Relaxed structures: amorphous SiO2/HfO2 with an oxide layer of 75% Be and 25% Tl

Each slab has the added oxide between SiO2 below and HfO2 above. Learned potentials melted, quenched and relaxed it. DFT then relaxed only its middle, for up to 12 steps.

A slab (Be6Hf24O103Si24Tl2), relaxed in r2SCAN:
159
Lattice="10.5 0 0 0 10.5 0 0 0 28" pbc="T T F"
O 7.79 6.24 5.295
O 4.939 6.402 5.347
O 10.41 6.859 5.286
O 6.233 4.165 5.52
O 9.533 4.225 5.626
O 2.525 7.428 5.67
O 0.733 9.463 5.657
O 2.498 0.951 5.835
O 10.414 1.648 5.942
O 7.831 2.153 5.917
Si 6.339 5.727 5.851
Si 9.263 5.832 5.878
Si 0.988 7.881 6.006
O 5.089 1.95 6.079
Si 1.001 0.464 6.283
Si 6.422 2.822 6.388
Si 9.294 2.764 6.351
Si 3.802 6.824 6.462
Si 3.625 1.691 6.747
O 2.949 3.075 7.234
O 4.55 7.909 7.427
O 3.467 5.588 7.496
O 6.349 5.993 7.457
O 9.305 6.053 7.502
O 0.857 7.606 7.608
O 1.061 4.887 7.845
O 0.977 0.293 7.889
O 7.126 8.416 7.932
O 3.947 0.714 7.981
O 9.174 3.035 7.975
O 6.599 3.22 7.975
Si 2.572 4.368 8.108
Si 0.24 6.236 8.238
Si 5.906 7.375 8.162
O 9.079 9.995 8.621
O 6.504 0.295 8.725
Si 7.905 3.385 8.952
Si 7.565 9.588 8.951
Si 4.963 0.463 9.192
Si 0.093 10.256 9.168
O 2.836 4.07 9.649
O 8.117 4.848 9.672
O 5.423 7.15 9.687
O 0.297 6.269 9.837
O 0.762 8.9 9.78
O 4.485 9.621 9.911
O 4.843 1.689 10.24
O 7.737 2.37 10.213
O 0.045 0.75 10.46
O 7.468 9.189 10.516
Si 4.578 8.188 10.622
O 3.035 7.746 10.829
Si 1.649 8.566 11.091
Si 2.542 3.708 11.185
Si 8.147 5.382 11.221
O 1.768 2.316 11.376
Si 0.517 5.995 11.413
O 7.569 6.825 11.49
O 1.937 10.003 11.736
Si 1.06 0.894 11.753
Si 4.669 2 11.803
Si 7.621 2.671 11.794
O 1.717 4.967 11.796
O 3.991 3.498 11.911
O 9.634 5.343 11.898
Si 7.095 8.342 11.868
O 7.308 4.255 12.033
O 5.445 8.276 11.981
O 0.839 7.473 12.059
O 6.225 2.031 12.458
O 8.868 2.163 12.594
O 3.899 0.933 12.667
O 7.73 8.95 13.169
O 0.587 0.905 13.302
Be 3.731 1.338 14.102
Be 6.179 1.858 14.109
Hf 9.411 1.572 14.438
Tl 3.56 5.4 14.546
Be 7.957 8.428 14.613
O 4.853 2.194 14.714
Be 1.496 0.218 14.822
O 7.391 1.384 14.835
O 2.176 9.208 14.849
Tl 7.173 4.782 14.958
O 9.521 8.418 15.04
O 2.67 1.22 15.165
O 7.066 7.17 15.163
O 9.806 3.209 15.315
Hf 0.821 7.712 15.257
O 0.728 5.701 15.398
O 0.062 0.352 15.656
Be 3.292 8.596 15.818
O 7.466 9.58 16.009
Be 6.985 0.639 16.242
O 2.715 7.226 16.27
O 4.59 4.149 16.474
O 4.671 8.888 16.548
Hf 3.825 2.232 16.601
Hf 0.215 4.322 16.699
O 1.669 2.943 16.931
Hf 6.533 7.945 16.887
Hf 9.447 9.671 16.898
O 5.518 0.997 17.05
O 0.596 8.387 17.122
O 8.256 1.058 17.185
O 8.657 4.435 17.327
O 8.562 7.847 17.649
O 3.029 0.759 17.931
O 6.544 6.149 17.978
O 0.123 5.913 18.223
Hf 1.952 7.169 18.207
Hf 4.681 10.032 18.245
Hf 8.334 2.612 18.296
Hf 4.861 4.737 18.329
Hf 1.26 1.536 18.399
O 10.412 0.135 18.465
Hf 8.583 6.131 18.509
O 3.334 5.9 18.578
O 10.266 3.067 18.749
O 3.571 3.239 18.746
O 6.392 9.058 18.707
O 6.638 3.473 18.826
O 3.141 8.721 18.822
O 1.464 2.03 20.401
O 4.962 2.029 20.401
O 8.463 2.029 20.403
O 1.461 7.279 20.403
O 4.963 7.279 20.405
O 8.463 7.279 20.405
O 1.466 4.555 20.595
O 4.963 4.554 20.598
O 8.464 4.553 20.601
O 1.464 9.805 20.598
O 4.966 9.804 20.597
O 8.463 9.803 20.602
Hf 3.214 3.44 20.886
Hf 6.712 3.441 20.886
Hf 10.215 3.441 20.886
Hf 3.213 8.691 20.886
Hf 6.713 8.69 20.891
Hf 10.214 8.69 20.889
Hf 1.465 0.777 21.985
Hf 4.964 0.775 21.985
Hf 8.463 0.776 21.986
Hf 1.465 6.025 21.985
Hf 4.963 6.025 21.987
Hf 8.465 6.025 21.987
O 3.213 2.068 22.358
O 6.71 2.067 22.357
O 10.214 2.067 22.356
O 3.214 4.878 22.414
O 6.712 4.878 22.411
O 10.217 4.875 22.411
O 3.21 7.318 22.357
O 6.713 7.318 22.362
O 10.214 7.315 22.36
O 3.215 10.128 22.411
O 6.713 10.128 22.416
O 10.214 10.128 22.412

A slab (Be6Hf24O103Si24Tl2), relaxed in r2SCAN:
159
Lattice="10.5 0 0 0 10.5 0 0 0 28" pbc="T T F"
O 8.519 3.264 5.429
O 7.074 5.351 5.358
O 4.987 6.878 5.518
O 9.658 9.838 5.55
O 0.181 1.954 5.698
O 0.359 4.674 5.71
O 10.15 7.222 5.721
O 5.812 2.971 5.797
O 3.707 4.437 5.833
O 2.232 6.563 5.788
O 7.643 7.976 5.799
Si 7.146 3.866 6.027
Si 6.57 6.749 6.009
Si 9.993 3.36 6.121
Si 3.713 6.039 6.181
Si 9.18 8.419 6.226
Si 0.029 0.477 6.349
Si 0.732 6.16 6.29
O 3.584 1.677 6.441
Si 4.358 3.107 6.53
O 1.559 10.446 6.558
Si 2.772 0.63 7.4
O 6.54 6.491 7.597
O 9.819 3.483 7.732
O 7.267 3.893 7.652
O 9.779 0.637 7.794
O 3.912 6.239 7.785
O 9.44 8.628 7.845
O 0.684 6.24 7.92
O 3.672 9.899 8.002
O 4.418 3.445 8.101
O 2.139 1.494 8.628
Si 8.556 4.02 8.607
Si 5.299 6.483 8.609
O 8.817 5.601 8.93
Si 9.726 9.904 8.87
Si 10.399 5.942 9.28
O 5.198 7.951 9.275
Si 4.128 9.168 9.372
O 0.676 10.105 9.637
Si 4.512 3.81 9.654
O 5.428 5.214 9.67
Si 1.403 1.027 9.996
O 8.573 3.276 10.05
O 2.77 8.605 10.001
O 0.337 4.629 10.13
O 0.385 7.214 10.149
O 8.694 10.023 10.132
O 4.833 10.316 10.249
O 3.086 4.182 10.306
O 4.963 2.454 10.467
O 0.32 2.047 10.588
Si 10.018 3.403 10.834
Si 1.779 7.695 10.861
O 2.635 1.036 11.046
Si 4.271 1.091 11.061
O 2.728 6.496 11.364
Si 3.023 4.954 11.743
Si 8.503 9.954 11.811
O 1.21 8.495 12.133
O 8.987 8.407 12.194
O 6.983 10.233 12.196
Tl 7.079 5.862 12.259
O 9.807 3.819 12.393
O 4.5 0.816 12.647
O 1.779 4.444 12.64
O 4.362 4.696 12.567
O 9.534 0.361 12.725
O 10.338 6.358 12.942
Si 10.376 7.99 12.937
Be 5.744 10.393 13.065
Si 0.331 4.82 13.212
Be 3.191 1.347 13.578
Be 4.419 4.016 13.975
O 1.791 0.818 14.052
O 3.709 2.638 14.265
O 5.455 9.592 14.345
O 6.523 7.126 14.386
O 0.128 8.689 14.373
Hf 0.015 0.162 14.454
Tl 3.24 7.435 14.512
O 0.312 4.716 14.808
Si 6.62 8.627 14.933
O 8.056 9.388 15.01
O 5.101 4.864 15.061
O 8.055 5.09 15.19
Be 6.525 5.753 15.239
Be 9.52 5.44 15.356
Be 3.227 2.291 15.664
O 9.752 0.64 16.372
O 3.396 1.036 16.549
O 2.796 3.439 16.602
O 3.225 8.641 16.593
O 6.251 8.642 16.579
O 9.934 6.073 16.728
O 6.408 0.675 16.893
O 6.372 3.483 16.929
O 9.838 3.484 16.91
O 2.834 5.938 16.854
O 6.37 5.998 16.86
Hf 8.089 10.065 16.968
Hf 1.112 4.633 17.102
Hf 4.608 4.683 17.098
Hf 4.619 9.952 17.091
Hf 8.065 4.529 17.277
O 8.302 8.389 18.086
Hf 2.872 7.452 18.232
Hf 9.97 1.934 18.304
Hf 2.816 1.963 18.349
Hf 6.38 7.324 18.346
O 1.077 8.36 18.259
Hf 6.315 2.079 18.372
Hf 10.007 7.265 18.391
O 1.179 3.215 18.53
O 4.522 3.182 18.529
O 4.718 8.508 18.611
O 8.299 0.577 18.745
O 8.132 3.053 18.675
O 4.696 5.95 18.749
O 4.581 0.634 18.802
O 1.151 0.746 18.773
O 1.072 5.83 18.776
O 8.125 5.901 18.806
O 2.901 1.798 20.446
O 6.406 1.795 20.445
O 9.903 1.798 20.449
O 2.9 7.049 20.447
O 6.405 7.045 20.442
O 9.906 7.046 20.443
O 2.904 4.519 20.642
O 6.404 4.518 20.636
O 9.905 4.518 20.644
O 2.903 9.771 20.644
O 6.405 9.767 20.639
O 9.903 9.769 20.639
Hf 1.152 0.385 20.931
Hf 4.655 0.383 20.928
Hf 8.154 0.385 20.929
Hf 1.155 5.635 20.931
Hf 4.654 5.633 20.927
Hf 8.155 5.633 20.925
Hf 2.904 3.047 22.031
Hf 6.404 3.047 22.028
Hf 9.903 3.047 22.035
Hf 2.903 8.297 22.032
Hf 6.404 8.296 22.028
Hf 9.903 8.296 22.029
O 1.153 1.752 22.406
O 4.653 1.75 22.4
O 8.154 1.752 22.405
O 1.152 7.002 22.405
O 4.656 7 22.401
O 8.155 7.001 22.398
O 1.154 4.195 22.458
O 4.655 4.192 22.454
O 8.15 4.195 22.456
O 1.151 9.445 22.456
O 4.655 9.442 22.455
O 8.153 9.444 22.456

A slab (Be6Hf24O103Si24Tl2), relaxed in r2SCAN:
159
Lattice="10.5 0 0 0 10.5 0 0 0 28" pbc="T T F"
O 1.726 0.815 5.446
O 8.563 4.352 5.5
O 4.494 1.259 5.645
O 8.873 7.211 5.579
O 9.904 9.843 5.567
O 7.326 1.817 5.77
O 9.898 2.016 5.804
O 2.766 3.223 5.827
Si 0.227 0.651 6.108
Si 2.967 1.622 6.138
O 5.592 3.574 6.051
O 6.58 5.995 6.108
Si 8.563 2.838 6.185
Si 8.208 5.837 6.156
Si 5.797 2.002 6.313
O 1.761 5.754 6.332
Si 9.53 8.482 6.395
Si 2.728 4.519 6.781
Si 5.654 4.928 6.917
O 0.451 7.987 6.949
O 4.114 5.325 7.042
Si 1.43 6.865 7.483
O 8.553 8.902 7.608
O 0.432 0.506 7.724
O 2.876 1.287 7.733
O 8.64 5.703 7.727
O 8.455 3.114 7.799
O 5.712 1.647 7.884
O 2.737 7.598 8.113
O 2.188 3.916 8.196
O 6.353 4.644 8.363
Si 7.969 4.474 8.573
Si 1.719 0.686 8.708
O 0.811 6.047 8.735
O 6.681 10.021 9.026
O 4.825 8.489 9.078
Si 8.082 9.222 9.106
Si 5.912 0.93 9.296
Si 3.194 8.47 9.348
O 2.254 9.782 9.307
Si 1.69 4.83 9.486
O 1.614 1.622 9.95
O 7.453 7.925 9.905
O 9.139 10.117 9.956
O 8.046 4.719 10.14
O 4.57 0.516 10.179
Si 5.834 8.002 10.25
O 2.99 5.2 10.334
O 6.692 1.924 10.357
O 0.747 3.942 10.526
Be 3.837 6.363 10.694
O 5.513 6.449 10.669
O 3.15 7.753 10.77
Be 7.029 5.595 10.887
Si 1.004 2.466 11.133
Si 9.33 0.251 11.445
O 10.117 1.675 11.514
O 5.621 9.024 11.562
Si 4.708 10.366 11.667
Si 6.863 1.743 11.971
O 7.926 0.55 12.184
O 10.018 9.59 12.292
O 2.022 2.344 12.406
O 7.278 5.707 12.386
O 5.448 1.066 12.542
O 3.316 10.084 12.536
O 7.354 3.038 12.795
Be 2.923 1.571 13.295
O 10.043 7.188 13.345
Si 7.465 4.55 13.448
O 2.975 7.28 13.399
Si 2.764 8.836 13.607
Si 10.203 8.773 13.657
Be 2.566 5.923 14.037
Tl 5.98 7.401 14
O 1.138 5.257 14.119
O 1.243 9.174 14.053
O 8.929 4.851 14.249
Si 10.214 5.953 14.373
Tl 0.372 2.703 14.464
O 6.302 4.658 14.544
O 3.438 1.552 14.711
O 9.142 9.106 14.817
O 3.679 5.25 14.898
O 3.692 9.288 14.892
Be 4.126 0.247 15.137
Be 4.939 4.38 15.095
O 10.056 6.442 15.931
O 4.732 3.679 16.508
O 4.72 0.262 16.556
O 7.399 0.308 16.724
O 9.907 0.397 16.723
O 9.9 3.607 16.734
O 2.187 7.211 16.728
O 4.715 7.243 16.695
Hf 8.621 9.16 16.731
O 2.224 0.203 16.845
O 7.44 3.643 16.83
O 2.177 3.691 16.776
O 7.603 7.229 16.752
Hf 3.381 2.004 16.975
Hf 8.641 5.345 16.98
Hf 3.434 5.508 16.958
Hf 3.441 8.901 17.037
Hf 8.706 1.97 17.243
O 10.138 8.766 18.011
Hf 0.78 0.19 18.215
Hf 6.011 0.219 18.228
Hf 5.993 3.712 18.232
Hf 0.823 7.145 18.222
Hf 6.108 7.242 18.2
Hf 0.78 3.705 18.253
O 4.828 1.985 18.419
O 4.88 5.43 18.4
O 10.076 5.522 18.405
O 4.858 9.012 18.468
O 7.382 9.018 18.632
O 2.122 1.966 18.664
O 10.115 1.967 18.665
O 2.13 5.451 18.669
O 7.383 5.47 18.669
O 2.105 8.911 18.694
O 7.352 1.929 18.752
O 0.975 0.207 20.353
O 6.224 0.208 20.359
O 0.978 3.707 20.352
O 6.228 3.707 20.358
O 0.976 7.208 20.353
O 6.225 7.21 20.358
O 3.503 0.208 20.552
O 8.752 0.209 20.556
O 3.507 3.708 20.551
O 8.755 3.709 20.555
O 3.504 7.208 20.552
O 8.753 7.211 20.556
Hf 2.392 1.958 20.836
Hf 7.642 1.959 20.844
Hf 2.394 5.456 20.837
Hf 7.643 5.459 20.842
Hf 2.391 8.958 20.837
Hf 7.64 8.959 20.845
Hf 4.975 0.207 21.943
Hf 10.229 0.208 21.94
Hf 4.978 3.707 21.942
Hf 10.23 3.708 21.94
Hf 4.976 7.207 21.942
Hf 10.229 7.208 21.939
O 1.024 1.959 22.307
O 6.273 1.957 22.315
O 1.024 5.456 22.307
O 6.273 5.457 22.312
O 1.024 8.958 22.31
O 6.272 8.958 22.317
O 3.831 1.959 22.365
O 9.083 1.959 22.368
O 3.832 5.458 22.366
O 9.085 5.461 22.367
O 3.831 8.958 22.364
O 9.084 8.96 22.369

A slab (Be6Hf24O103Si24Tl2), relaxed in r2SCAN:
159
Lattice="10.5 0 0 0 10.5 0 0 0 28" pbc="T T F"
O 9.453 1.031 5.317
O 2.692 1.472 5.33
O 0.976 9.902 5.309
O 9.105 8.671 5.516
O 3.424 9.337 5.502
O 3.265 4.152 5.552
O 4.354 6.725 5.575
O 8.498 3.562 5.699
Si 9.963 10.041 5.829
O 0.69 3.065 5.948
Si 2.359 10.477 5.924
O 5.934 4.643 5.987
O 8.193 6.123 6.043
Si 9.647 2.476 6.112
Si 2.338 2.895 6.08
Si 4.397 5.188 6.19
Si 4.208 8.184 6.322
Si 7.524 4.675 6.427
Si 8.807 7.499 6.649
O 5.645 8.907 6.601
O 10.143 7.243 7.512
O 9.979 10.101 7.451
O 2.252 0.192 7.556
O 2.799 2.696 7.636
O 9.347 2.107 7.675
O 3.351 7.867 7.676
O 7.481 0.161 7.803
O 3.961 5.355 7.759
O 7.769 8.031 7.756
Si 6.704 9.219 7.786
O 7.533 4.379 8.014
Si 9.003 0.622 8.232
Si 2.952 1.328 8.501
Si 3.072 6.487 8.511
O 1.5 6.109 8.644
O 4.458 0.77 8.765
Si 10.445 6.371 8.825
O 9.863 4.848 8.959
O 5.906 9.199 9.179
Si 8.38 4.323 9.379
O 9.115 0.568 9.831
Si 5.345 0.01 9.933
O 9.677 7.355 9.889
O 2.295 1.556 9.987
O 3.41 6.813 10.072
O 8.187 2.951 10.203
O 7.898 5.474 10.433
O 6.577 0.889 10.563
Si 8.096 1.423 10.778
Si 8.445 7.014 10.851
O 4.431 9.948 11.155
Si 2.736 2.415 11.302
O 4.388 2.602 11.279
O 1.1 6.11 11.27
Si 2.409 7.097 11.336
O 7.17 7.903 11.256
O 1.767 3.685 11.362
O 1.704 8.59 11.352
Si 0.877 4.783 12.14
Be 8.513 5.1 12.211
O 8.606 1.258 12.304
O 9.824 4.223 12.251
O 8.954 6.629 12.334
O 0.516 0.206 12.712
O 3.149 6.802 12.702
Si 1.392 9.324 12.774
Si 4.452 9.757 12.77
O 2.84 1.893 12.88
Si 4.506 2.149 12.897
O 7.171 5.071 12.953
Hf 6.932 7.159 13.161
O 5.094 0.668 13.317
O 5.199 8.426 13.334
O 2.906 9.658 13.33
Si 9.753 0.961 13.455
Be 5.88 4.607 13.612
O 1.104 4.999 13.742
O 5.17 3.285 13.761
O 0.627 8.334 13.826
Be 9.988 3.965 13.853
Be 4.141 7.008 13.853
O 10.078 2.389 14.19
O 5.368 5.991 14.184
O 8.245 7.75 14.495
Be 9.688 8.509 14.619
O 9.22 10.332 14.562
O 9.296 4.725 15.031
Hf 1.417 6.562 15.142
O 3.373 6.875 15.266
Be 8.258 0.33 15.719
Tl 2.841 0.437 15.669
O 10.208 7.522 15.934
Hf 8.351 6.394 16.139
O 8.322 1.814 16.278
O 6.392 7.376 16.346
Hf 9.782 3.188 16.392
Hf 4.906 5.898 16.397
O 0.885 1.93 16.603
O 6.751 4.962 16.65
O 1.334 5.223 16.578
O 7.495 10.052 16.764
O 1.774 8.51 16.866
O 3.948 4.26 17.163
O 9.156 4.913 17.534
O 8.662 7.638 17.777
O 4.71 9.146 17.85
O 3.812 6.569 18.038
Hf 0.049 8.376 17.963
Hf 6.685 8.536 17.973
Hf 2.433 4.964 18.225
O 9.757 10.328 18.241
Hf 8.052 1.06 18.268
Tl 4.487 1.738 18.366
O 9.582 2.475 18.411
Hf 0.762 1.381 18.469
Hf 7.489 4.762 18.547
Hf 3.058 8.387 18.456
O 6.838 2.901 18.893
O 1.312 6.88 18.92
O 1.693 3.163 18.962
O 6.617 6.548 18.973
O 1.651 10.014 18.952
O 6.761 10.263 19.085
O 2.858 1.369 20.616
O 8.109 1.369 20.617
O 2.858 4.863 20.614
O 8.107 4.865 20.619
O 2.856 8.368 20.611
O 8.105 8.367 20.616
O 0.33 1.372 20.812
O 5.58 1.364 20.805
O 0.328 4.867 20.81
O 5.579 4.861 20.81
O 0.328 8.368 20.812
O 5.578 8.363 20.808
Hf 1.447 3.12 21.1
Hf 6.697 3.113 21.099
Hf 1.442 6.617 21.095
Hf 6.693 6.613 21.099
Hf 1.444 10.119 21.098
Hf 6.695 10.114 21.098
Hf 4.112 1.363 22.199
Hf 9.361 1.368 22.203
Hf 4.109 4.861 22.199
Hf 9.36 4.866 22.203
Hf 4.106 8.362 22.197
Hf 9.357 8.366 22.202
O 0.009 3.119 22.628
O 2.817 3.117 22.575
O 5.259 3.11 22.624
O 8.066 3.117 22.575
O 0.005 6.616 22.624
O 2.812 6.618 22.567
O 5.253 6.611 22.623
O 8.062 6.62 22.574
O 0.005 10.118 22.623
O 2.814 10.114 22.571
O 5.256 10.113 22.621
O 8.063 10.117 22.574

A slab (Be6Hf24O103Si24Tl2), relaxed in r2SCAN:
159
Lattice="10.5 0 0 0 10.5 0 0 0 28" pbc="T T F"
O 9.097 1.572 5.24
O 8.231 4.339 5.328
O 7.171 6.848 5.33
O 8.261 9.441 5.385
O 0.413 10.182 5.629
Si 9.341 0.075 5.891
Si 8.939 3.014 6.032
O 5.529 4.785 6
Si 7.1 5.345 6.01
Si 7.196 8.347 6.018
O 5.653 8.899 6.035
O 3.192 10.084 5.981
O 5.599 0.946 6.214
O 10.487 3.394 6.542
O 2.897 3.779 6.453
Si 4.717 10.113 6.601
Si 1.708 10.411 6.612
O 1.726 1.472 7.051
O 7.702 2.66 7.055
Si 1.526 3.075 7.117
Si 4.393 4.19 7.059
Si 6.295 1.896 7.352
O 9.164 0.213 7.508
O 7.702 8.119 7.547
O 7.541 5.536 7.57
O 5.116 2.912 7.754
O 1.435 9.415 7.869
O 4.487 10.1 8.21
O 4.138 5.215 8.291
O 6.744 0.899 8.544
Si 7.386 6.855 8.514
O 1.603 3.578 8.65
Si 8.28 0.438 8.829
O 5.848 6.997 9.012
Si 1.313 9.485 9.477
Si 4.979 5.761 9.592
O 8.539 6.919 9.622
O 8.379 9.586 9.71
O 8.737 1.613 9.835
Si 4.241 9.987 9.832
O 0.251 8.358 9.945
O 0.708 0.419 9.973
O 2.791 9.248 10.051
Si 1.691 3.863 10.215
Si 9.169 8.285 10.24
O 6.095 4.765 10.267
O 4.063 1.013 10.381
O 1.552 5.402 10.69
O 3.98 6.321 10.723
O 3.098 3.334 10.842
O 5.291 9.248 10.769
O 0.498 2.991 10.853
Si 0.589 1.421 11.243
Si 8.379 1.797 11.402
O 8.059 3.36 11.541
Si 3.427 1.903 11.556
Si 2.656 6.155 11.626
Si 6.894 4.49 11.671
O 8.872 8.178 11.817
O 7.136 0.99 12.071
O 1.984 1.246 12.056
O 9.745 1.252 12.144
O 7.862 5.734 12.124
Be 5.626 8.979 12.187
O 2.077 7.541 12.3
Si 7.906 7.235 12.7
O 5.895 4.111 12.819
O 6.354 7.735 12.79
O 4.249 2.013 12.919
O 2.963 5.4 13.074
Be 4.995 3.178 13.546
O 5.55 9.894 13.531
Si 6.816 0.426 13.559
O 8.102 10.04 14.065
Tl 9.284 4.414 14.184
Hf 2.378 6.94 14.156
O 8.472 7.345 14.205
Tl 2.923 0.074 14.429
O 6.802 1.489 14.787
O 4.026 7.807 14.846
Be 8.779 8.744 14.817
O 6.234 5.959 14.928
Hf 5.969 7.899 15.008
O 4.945 3.438 15.099
O 0.773 6.268 15.082
O 9.967 9.556 15.527
Si 5.768 4.687 15.727
O 9.488 2.038 15.938
Hf 8.302 0.47 15.97
O 7.613 8.764 16.139
O 3.905 1.109 16.468
O 7.015 3.918 16.479
Hf 5.489 2.229 16.863
O 1.742 4.337 16.887
O 1.853 7.963 16.881
O 1.217 0.879 17.044
O 4.804 5.035 17.003
Hf 0.563 6.158 17.049
O 6.5 0.559 17.122
O 5.674 7.62 17.141
Hf 0.282 2.794 17.272
O 9.664 4.686 17.286
Hf 0.317 9.465 17.283
O 9.702 7.634 17.683
Be 5.404 6.25 17.904
Hf 7.678 7.935 18.04
Be 5.729 10.043 18.013
O 9.147 10.436 17.991
Hf 2.885 0.97 18.224
O 4.123 2.7 18.343
Hf 7.984 4.106 18.341
O 4.233 9.783 18.335
Hf 3.133 4.488 18.379
Hf 3.199 8.031 18.427
O 6.972 6.019 18.637
O 9.338 2.506 18.678
O 6.682 2.709 18.768
O 1.647 6.128 18.799
O 4.164 6.301 18.849
O 1.655 2.67 18.852
O 6.773 9.415 18.913
O 1.714 9.602 18.865
Be 8.842 1.063 19.048
O 2.832 0.881 20.459
O 8.084 0.889 20.466
O 2.834 4.385 20.46
O 8.084 4.379 20.466
O 2.833 7.883 20.464
O 8.083 7.883 20.465
O 0.305 0.883 20.654
O 5.556 0.885 20.655
O 0.306 4.385 20.657
O 5.556 4.383 20.658
O 0.305 7.884 20.658
O 5.557 7.883 20.659
Hf 1.42 2.634 20.941
Hf 1.421 6.135 20.947
Hf 6.67 6.133 20.948
Hf 1.421 9.634 20.945
Hf 6.67 9.635 20.946
Hf 6.673 2.634 20.951
Hf 4.084 0.882 22.044
Hf 9.336 0.883 22.049
Hf 4.084 4.381 22.047
Hf 9.336 4.382 22.05
Hf 4.085 7.882 22.048
Hf 9.335 7.883 22.049
O 2.79 2.634 22.414
O 8.041 2.636 22.428
O 2.79 6.134 22.422
O 8.041 6.135 22.421
O 2.79 9.637 22.419
O 8.04 9.637 22.419
O 5.231 2.631 22.473
O 10.484 2.632 22.47
O 5.232 6.132 22.473
O 10.482 6.133 22.472
O 5.231 9.633 22.47
O 10.482 9.634 22.473

A slab (Be6Hf24O103Si24Tl2), relaxed in r2SCAN:
159
Lattice="10.5 0 0 0 10.5 0 0 0 28" pbc="T T F"
O 8.393 4.509 5.127
O 8.244 7.063 5.117
O 7.973 9.884 5.201
O 0.347 5.81 5.338
O 7.394 2.097 5.469
O 5.726 4.216 5.602
O 3.001 4.612 5.631
Si 9.213 5.822 5.653
O 9.852 1.128 5.805
Si 7.237 3.66 5.905
Si 8.248 0.815 5.977
O 0.649 3.451 6.048
Si 8.273 8.459 5.958
Si 1.443 4.853 6.141
O 4.195 2.248 6.238
Si 4.308 3.884 6.325
O 9.821 8.393 6.395
Si 0.405 1.994 6.685
O 1.873 1.411 6.936
O 1.326 9.439 7.205
Si 3.43 1.327 7.325
O 9.158 5.789 7.28
O 7.431 8.527 7.373
O 3.8 10.243 7.43
O 7.784 0.582 7.531
O 7.485 3.846 7.518
O 1.698 5.361 7.672
Si 0.031 8.687 7.797
O 4.382 4.26 7.929
O 3.086 7.684 7.992
O 10.147 2.132 8.081
Si 2.68 9.255 8.053
Si 8.338 4.94 8.376
Si 7.905 9.722 8.412
Si 1.965 6.646 8.611
O 0.535 7.417 8.668
O 9.495 9.501 8.742
O 3.798 1.893 8.797
O 7.349 5.965 9.141
Si 4.419 3.332 9.302
O 1.349 3.494 9.406
O 9.304 4.195 9.422
Si 10.328 2.949 9.458
O 2.504 9.552 9.629
O 7.03 9.819 9.704
O 5.854 3.277 10.04
O 2.132 5.978 10.067
Si 1.998 4.445 10.537
O 3.538 3.899 10.616
Si 6.757 6.144 10.652
O 10.199 2.198 10.903
O 5.2 5.933 10.889
O 4.872 9.14 10.911
Si 6.475 9.146 11.079
Si 3.261 9.239 11.056
O 7.147 7.648 11.153
O 7.51 4.899 11.44
Tl 9.998 9.166 11.431
Si 6.631 3.521 11.476
O 7.358 2.193 11.821
O 2.671 7.954 11.763
O 2.831 0.02 11.917
O 1.089 4.221 11.863
Be 4.46 5.107 11.945
Si 0.346 2.806 12.312
O 7.058 10.011 12.27
Be 7.337 0.951 12.641
O 5.523 3.969 12.72
O 1.513 1.876 12.869
Be 3.279 7.231 12.928
O 3.459 5.677 12.962
Si 2.008 0.395 13.245
Tl 10.394 6.542 13.249
O 9.809 2.987 13.498
O 0.731 9.927 13.607
O 7.758 1.123 14.117
O 3.12 0.493 14.42
Si 5.96 3.973 14.368
O 3.532 7.788 14.355
O 7.552 3.995 14.574
Be 10.104 10.094 14.666
O 8.638 6.571 14.835
O 8.643 9.337 14.899
O 5.403 2.617 15.027
O 2.691 3.634 15.041
Hf 3.145 5.549 15.037
O 5.376 5.292 15.148
Hf 9.009 2.471 15.247
Be 8.51 5.137 15.177
O 5.844 9.957 15.191
Si 7.38 10.423 15.203
O 1.314 6.252 15.289
O 10.315 0.842 15.567
Hf 3.942 9.243 15.64
Hf 3.649 2.121 15.727
Be 8.655 7.855 15.691
O 9.52 4.282 15.966
O 7.873 0.764 16.521
O 3.241 0.417 16.812
O 4.947 8.014 16.841
O 10.016 8.163 16.776
O 7.471 7.687 16.865
Hf 6.024 6.241 17.025
O 2.427 8.322 17.001
O 3.527 5.604 17.072
Hf 1.057 6.837 17.154
Hf 9.741 0.512 17.524
O 7.54 5.048 17.569
O 9.506 2.404 17.684
O 3.693 2.741 17.734
O 1.004 4.697 17.695
Hf 9.398 4.396 18.063
Hf 8.712 7.898 18.427
Hf 3.775 7.886 18.521
O 9.994 6.324 18.637
O 0.958 0.082 18.651
Hf 2.881 0.937 18.704
Hf 2.682 4.367 18.66
O 5.284 6.469 18.865
O 8.858 9.851 18.869
O 4.051 9.82 18.993
O 2.141 6.676 19.14
O 1.796 2.66 19.375
O 7.515 7.247 19.921
O 9.324 4.057 20.196
O 9.892 8.143 20.245
O 4.144 4.556 20.44
O 6.775 1.175 20.549
Hf 0.069 10.086 20.515
O 4.161 1.177 20.6
O 9.482 1.279 20.578
O 6.672 4.622 20.559
O 4.211 8.026 20.564
O 1.39 4.649 20.783
Hf 0.72 6.645 20.766
Hf 5.652 2.903 20.936
Hf 0.319 2.847 21.043
Hf 5.758 6.436 20.966
O 1.462 0.99 21.108
O 1.483 8.594 21.313
Hf 5.558 10.116 21.279
Hf 8.333 7.858 21.637
O 6.357 8.385 21.768
Hf 8.244 4.55 21.961
O 9.636 6.282 21.974
Hf 8.112 1.236 22.114
Hf 2.938 4.652 22.085
O 9.072 9.758 22.076
Hf 3.037 1.373 22.247
Hf 3.178 7.999 22.223
O 7.005 2.989 22.444
O 4.285 2.973 22.476
O 7.206 6.224 22.463
O 4.363 6.264 22.485
O 1.908 6.408 22.527
O 9.48 2.906 22.596
O 1.807 2.982 22.648
O 3.739 9.954 22.671
O 6.495 0.293 22.854
